Relaxed structures from a DFT study of F on O's site next to F on O's site in SiO2 (P3221)

They can include metastable forms and reference structures, such as a clean host or a free molecule. Learned potentials proposed many of the starting structures, and made any amorphous part.

A periodic cell (F2O94Si48, charge +2), relaxed in r2SCAN:
144
Lattice="-12.2978 4.2601 0 -2.4596 -12.7802 0 7.3787 4.2601 10.8319" pbc="T T T"
Si -6.05 -10.511 0.003
Si -6.016 -1.977 0.012
Si -8.495 2.261 0
Si -10.904 -2.073 0.055
Si -1.141 -1.988 0.053
F -2.187 -6.111 0.48
O -12.011 -6.047 0.536
O -4.568 -10.281 0.6
O -7.06 -6.063 0.62
O -9.42 -1.748 0.584
O -4.535 -1.745 0.603
O -11.943 2.48 0.608
O -7.032 2.496 0.632
O -9.537 -6.771 1.145
O -2.134 -11.092 1.155
O -4.588 -6.752 1.196
O -2.101 -2.477 1.244
O -6.977 -2.447 1.232
O -9.49 1.784 1.187
O -4.568 1.808 1.204
O -11.743 -2.592 1.341
Si -11.017 -6.513 1.717
Si -3.583 -10.766 1.786
Si -6.065 -6.512 1.811
Si -8.447 -2.184 1.81
Si -3.591 -2.228 1.824
Si -10.951 2.039 1.809
Si -6.04 2.035 1.821
O -4.118 -3.618 2.44
O -6.566 -7.885 2.486
O -11.541 -7.835 2.459
O -9.006 -3.545 2.499
O -11.483 0.66 2.47
O -6.541 0.655 2.494
O -1.69 0.684 2.493
Si -0.207 -6.916 2.727
O -1.311 -8.049 2.769
O -10.967 -5.297 2.81
O -3.46 -9.579 2.877
O -6.031 -5.356 2.939
O -8.468 -1.052 2.958
O -3.568 -1.095 2.976
O 1.367 -1.098 2.966
O -6.018 3.167 2.98
O -0.804 -5.518 3.216
Si -10.011 -4.241 3.519
Si -7.548 -8.466 3.623
Si -5.087 -4.219 3.582
Si -2.637 0.046 3.632
Si -7.513 0.064 3.634
Si -10.022 4.325 3.615
Si -2.57 -8.536 3.699
Si -0.044 -4.161 3.704
O -11.184 -2.988 3.952
O -8.491 -7.287 4.214
O -3.482 -7.293 4.152
O -6.02 -3.05 4.192
O -1.082 -3.099 4.286
O -8.445 1.221 4.265
O -3.581 1.187 4.288
O 1.323 1.196 4.257
O -9.27 -4.83 4.811
O -4.192 -4.842 4.776
O -6.642 -0.577 4.843
O -1.71 -0.588 4.795
O -9.082 3.721 4.789
O -4.192 3.699 4.832
O 0.962 -4.72 4.864
O -1.885 -9.179 5.006
Si -8.633 -6.22 5.416
Si -3.665 -6.242 5.369
Si 1.26 -6.203 5.386
Si -6.079 -1.989 5.404
Si -1.178 -1.959 5.445
Si -8.578 2.334 5.42
Si -3.605 2.322 5.429
Si 1.219 2.213 5.509
O -9.537 -2.057 5.889
O -7.191 -5.965 6.093
O -2.252 -6.002 6.104
O -4.63 -1.746 6.062
O 0.291 -1.728 6.064
O -2.154 2.536 6.084
O 2.688 2.511 6.105
O -7.107 2.587 6.103
O -4.726 -6.836 6.441
O 0.208 -6.787 6.431
O -7.067 -2.566 6.551
O -2.169 -2.485 6.602
O 2.753 -2.448 6.595
O -4.606 1.831 6.639
O -7.15 5.995 6.564
O 0.266 1.613 6.664
Si -6.104 1.914 7.125
Si -6.125 -6.535 7.167
Si -1.211 -6.544 7.206
Si -8.54 -2.359 7.152
Si -3.643 -2.289 7.225
Si 1.278 -2.249 7.231
Si 3.705 1.989 7.245
Si -1.192 1.964 7.262
O -1.69 -7.937 7.849
O -4.164 -3.698 7.812
O 0.782 -3.661 7.829
O -4.192 4.836 7.84
O -9.048 -3.689 7.889
O -1.807 0.603 7.857
O 3.204 0.591 7.867
O -6.614 0.66 7.926
O 3.749 -5.371 8.185
O -5.975 -5.503 8.39
O -1.038 -5.454 8.374
O -3.608 -1.208 8.43
O 1.32 -1.159 8.423
F -6.01 3.134 8.403
O -1.091 3.078 8.429
O 3.817 3.092 8.417
Si -5.063 -4.317 9.002
Si -0.132 -4.283 9.011
Si -7.631 -0.06 8.99
Si -2.659 -0.064 9.049
Si 2.267 -0.012 9.04
Si -0.145 4.237 9.04
Si 2.295 -8.543 9.055
Si -4.98 4.332 9.124
O -6.045 -3.2 9.621
O -1.091 -3.152 9.644
O 3.738 -3.18 9.643
O 1.368 -7.386 9.68
O -3.591 1.065 9.745
O 1.362 1.138 9.706
O -6.018 5.36 9.731
O -1.084 5.386 9.678
O -6.714 -0.729 10.123
O -4.109 -4.885 10.177
O 0.817 -4.872 10.176
O -1.666 -0.646 10.179
O 3.241 -0.646 10.169
O -4.178 3.525 10.227
O 5.704 3.623 10.21
O 0.815 3.653 10.2
Si -6.109 -2.077 10.774
Si -1.141 -2.036 10.808
Si 3.706 -2.048 10.793

A periodic cell (F2O94Si48), relaxed in r2SCAN:
144
Lattice="-12.2978 4.2601 0 -2.4596 -12.7802 0 7.3787 4.2601 10.8319" pbc="T T T"
Si -6.148 -10.475 0.024
Si -13.48 -6.293 0.005
Si -3.613 -6.261 0.021
Si -8.307 -6.239 0.032
Si -1.147 -2.029 0
O -12.006 -6.118 0.633
O -2.137 -6.025 0.623
O -9.501 -1.748 0.633
O -4.538 -1.721 0.619
O -11.979 2.468 0.623
O -7.107 2.475 0.606
O -4.693 -10.188 0.674
O -7.027 -5.76 0.904
O -9.48 -6.803 1.027
O -11.974 -2.495 1.141
O -9.538 1.634 1.066
O -2.217 -10.992 1.164
O -4.596 -6.741 1.212
O -2.123 -2.531 1.19
O -6.996 -2.394 1.152
O -4.659 1.709 1.176
Si -10.916 -6.574 1.737
Si -3.671 -10.722 1.808
Si -1.133 -6.522 1.787
Si -8.472 -2.255 1.77
Si -3.585 -2.258 1.811
Si -10.958 1.955 1.765
Si -6.121 1.997 1.794
Si -6.009 -6.466 1.939
O -8.892 -3.714 2.316
O -1.655 -7.904 2.435
O -1.725 0.67 2.447
O -11.391 -7.93 2.478
O -6.601 -7.874 2.463
O -4.138 -3.633 2.452
O -11.489 0.603 2.47
O -6.673 0.643 2.468
O -10.82 -5.411 2.858
O 1.455 -1.15 2.886
O -6.037 3.147 2.927
O -3.58 -9.607 2.978
O -1.085 -5.403 2.951
O -8.469 -1.194 2.991
O -3.544 -1.145 2.98
O -5.855 -5.471 3.194
Si -9.875 -4.264 3.47
Si -7.563 -8.507 3.6
Si -2.6 -8.494 3.608
Si -0.155 -4.265 3.616
Si -7.581 -0.009 3.631
Si -2.629 0.02 3.615
Si -9.944 4.247 3.587
Si -4.971 -4.227 3.704
O -10.758 -3.018 3.978
O -8.508 -7.364 4.236
O -1.091 -3.113 4.243
O 1.397 1.141 4.189
O -3.477 -7.312 4.273
O -5.937 -3.094 4.314
O -8.564 1.089 4.29
O -3.577 1.146 4.269
O -9.024 -4.839 4.719
O -1.675 -9.153 4.756
O 0.726 -4.923 4.806
O -6.619 -0.595 4.788
O -1.683 -0.607 4.764
O -9.121 3.599 4.819
O -4.191 3.644 4.775
O -3.973 -4.78 4.854
Si 1.321 -6.349 5.274
Si -8.535 -6.225 5.384
Si -1.197 -2.002 5.413
Si 1.284 2.226 5.385
Si -3.66 2.268 5.426
Si -3.559 -6.218 5.462
Si -6.086 -1.96 5.455
Si -8.63 2.203 5.462
O -7.067 -6.02 6.011
O -9.615 -1.81 6.085
O 0.249 -1.761 6.08
O -4.658 -1.67 6.139
O -7.164 2.446 6.085
O -2.209 2.527 6.084
O 2.725 2.455 6.066
O 0.276 -7.167 6.202
O -2.113 -6.045 6.167
O -2.222 -2.517 6.548
O 0.245 1.709 6.511
O -4.619 -6.73 6.569
O 2.66 -2.565 6.63
O -7.12 -2.482 6.579
O -4.67 1.756 6.576
O -7.073 6.112 6.571
Si -1.058 -6.889 7.037
Si -6.095 -6.535 7.192
Si -8.575 -2.268 7.235
Si -3.656 -2.289 7.247
Si -1.195 1.938 7.199
Si -6.125 1.977 7.228
Si 3.766 2.039 7.226
Si 1.221 -2.215 7.284
O -1.739 -8.206 7.651
O -4.25 -3.673 7.82
O -1.74 0.531 7.765
O -4.162 4.848 7.806
O 3.253 -7.919 7.893
O -6.622 0.594 7.884
O 3.34 0.638 7.899
O 0.572 -3.448 8.102
F -0.574 -6.061 8.283
O -6.082 -5.445 8.382
O 3.783 -5.401 8.392
O 1.371 -1.022 8.357
O -6.045 3.105 8.381
O 3.786 3.175 8.38
O -3.517 -1.255 8.481
O -1.106 2.965 8.456
Si -5.143 -4.296 9.015
Si -2.556 -0.078 9.022
Si -7.558 -0.02 9.047
Si 2.357 0.049 9.033
Si -5.071 4.232 8.997
Si -0.151 4.166 8.96
Si 2.298 -8.504 9.057
F -1.745 -4.164 9.064
Si -0.263 -3.738 9.473
O -1.02 5.403 9.532
O 1.407 -7.324 9.694
O -6.076 -3.16 9.678
O 3.805 -3.138 9.703
O -3.468 1.058 9.71
O 1.434 1.211 9.652
O -5.992 5.372 9.67
O -1.499 -0.672 10.088
O -4.098 3.59 10.118
O 0.844 3.699 10.145
O -4.212 -4.935 10.17
O -6.598 -0.641 10.189
O 3.237 -0.624 10.207
O 5.674 3.608 10.206
O 0.584 -4.839 10.31
Si -3.572 2.233 10.812
Si 1.379 2.33 10.81
Si -1.162 6.465 10.754

A periodic cell (F2O94Si48, charge -2), relaxed in r2SCAN:
144
Lattice="-12.2978 4.2601 0 -2.4596 -12.7802 0 7.3787 4.2601 10.8319" pbc="T T T"
Si -13.49 -6.297 0.037
Si -1.138 -1.972 0.003
Si -8.524 2.264 0.01
Si -6.161 -10.49 0.089
O -2.164 -6.139 0.528
O -7.106 -6.014 0.628
O -9.559 -1.813 0.61
O -4.659 -10.288 0.685
O -12.026 -6.087 0.67
O -4.601 -1.689 0.664
O -11.989 2.471 0.688
O -7.075 2.472 0.67
O -9.544 -6.863 1.029
O -4.64 -6.794 1.116
O -12.02 -2.604 1.087
O -7.067 -2.388 1.143
O -2.195 -11.042 1.206
O -2.159 -2.465 1.151
O -9.528 1.729 1.152
O -4.631 1.746 1.32
Si -1.178 -6.583 1.729
Si -3.659 -10.799 1.837
Si -10.938 -6.562 1.778
Si -6.1 -6.538 1.757
Si -3.612 -2.255 1.805
Si -8.537 -2.246 1.788
Si -10.976 1.935 1.841
Si -6.113 2.022 1.883
O -1.719 -7.95 2.404
O -8.946 -3.656 2.439
O -4.14 -3.666 2.38
O -11.434 -7.926 2.508
O -6.608 -7.898 2.455
O -11.422 0.528 2.468
O -1.694 0.586 2.477
O -6.682 0.69 2.591
O -1.126 -5.399 2.804
O -10.827 -5.401 2.894
O -6.017 -5.413 2.916
O -8.541 -1.098 2.925
O -3.585 -9.689 3.012
O -3.546 -1.193 3.019
O 1.415 -1.169 2.972
O -6.083 3.187 3.003
Si -5.098 -4.256 3.542
Si -7.536 -8.504 3.623
Si -2.632 -8.526 3.603
Si 0.016 -4.544 3.633
Si -9.982 -4.19 3.581
Si -9.955 4.231 3.637
Si -2.55 -0.098 3.664
Si -7.652 0.006 3.689
O -6.028 -3.082 4.127
O -10.908 -3.004 4.084
O -3.56 -7.365 4.229
O 1.411 1.153 4.227
O -8.428 -7.359 4.319
O -0.88 -3.349 4.33
O -3.453 1.025 4.392
O -8.636 1.078 4.386
O -4.214 -4.866 4.744
O -1.551 -0.81 4.703
O -4.106 3.584 4.714
O -1.684 -9.137 4.758
O -9.096 -4.851 4.78
O -6.725 -0.663 4.831
O -9.111 3.595 4.859
Si 1.21 -5.941 5.199
Si -8.56 -6.206 5.446
Si -3.658 -6.236 5.388
Si -1.098 -2.2 5.43
Si -6.178 -2.077 5.387
Si -3.582 2.246 5.439
Si 1.327 2.27 5.393
Si -8.664 2.203 5.563
O -9.524 -1.836 5.819
O -2.242 -5.942 6.044
F 1.093 -4.392 5.972
O -7.112 -5.953 6.112
O -4.742 -1.811 6.067
O -7.139 2.408 6.085
O 2.767 2.525 6.064
O -2.143 2.555 6.093
O 0.204 -6.745 6.244
O 0.211 -1.878 6.29
O -2.292 -2.65 6.422
O -4.669 -6.765 6.537
O -7.182 -2.722 6.464
O 0.32 1.753 6.544
O -4.62 1.822 6.596
O -7.091 6.058 6.616
O 2.707 -2.468 6.804
Si -1.092 -6.381 7.106
Si -8.639 -2.287 7.071
Si -6.096 -6.515 7.232
Si -3.665 -2.314 7.162
Si -6.087 2.012 7.237
Si -1.109 2.038 7.224
Si 3.74 2.02 7.254
Si 1.186 -2.449 7.495
O -4.151 4.865 7.846
O 3.068 -7.835 7.857
O -1.599 -7.745 7.857
O -4.198 -3.652 7.885
O 3.211 0.621 7.856
O -1.635 0.664 7.871
O -6.479 0.638 7.959
O -0.94 -5.188 8.16
O -8.285 -1.183 8.199
F 1.503 -5.246 8.287
O -3.5 -1.147 8.267
O -0.975 3.186 8.347
O -5.999 -5.457 8.447
O -6.066 3.175 8.358
O 1.283 -1.113 8.479
O 3.787 3.106 8.451
Si 0.255 -4.249 8.846
Si -7.51 -0.049 8.992
Si -2.585 -0.03 8.978
Si 2.283 -0.005 9.03
Si -5.086 4.263 9.02
Si -0.063 4.361 8.982
Si 2.239 -8.483 9.072
Si -5.091 -4.276 9.067
O -0.911 -3.111 9.507
O 3.772 -3.207 9.61
O -3.549 1.107 9.604
O -1.063 5.444 9.643
O -6.058 -3.161 9.709
O 1.42 1.193 9.693
O -5.985 5.42 9.68
O 1.283 -7.443 9.84
O -4.14 -4.861 10.234
O -6.644 -0.663 10.22
O -1.703 -0.671 10.156
O 3.262 -0.651 10.152
O -4.156 3.594 10.159
O 0.853 3.725 10.155
O 5.74 3.664 10.157
O 0.608 -4.839 10.411
Si -1.123 -2.094 10.703
Si 3.734 -2.067 10.76
Si -3.631 2.2 10.788
Si 1.334 2.338 10.82
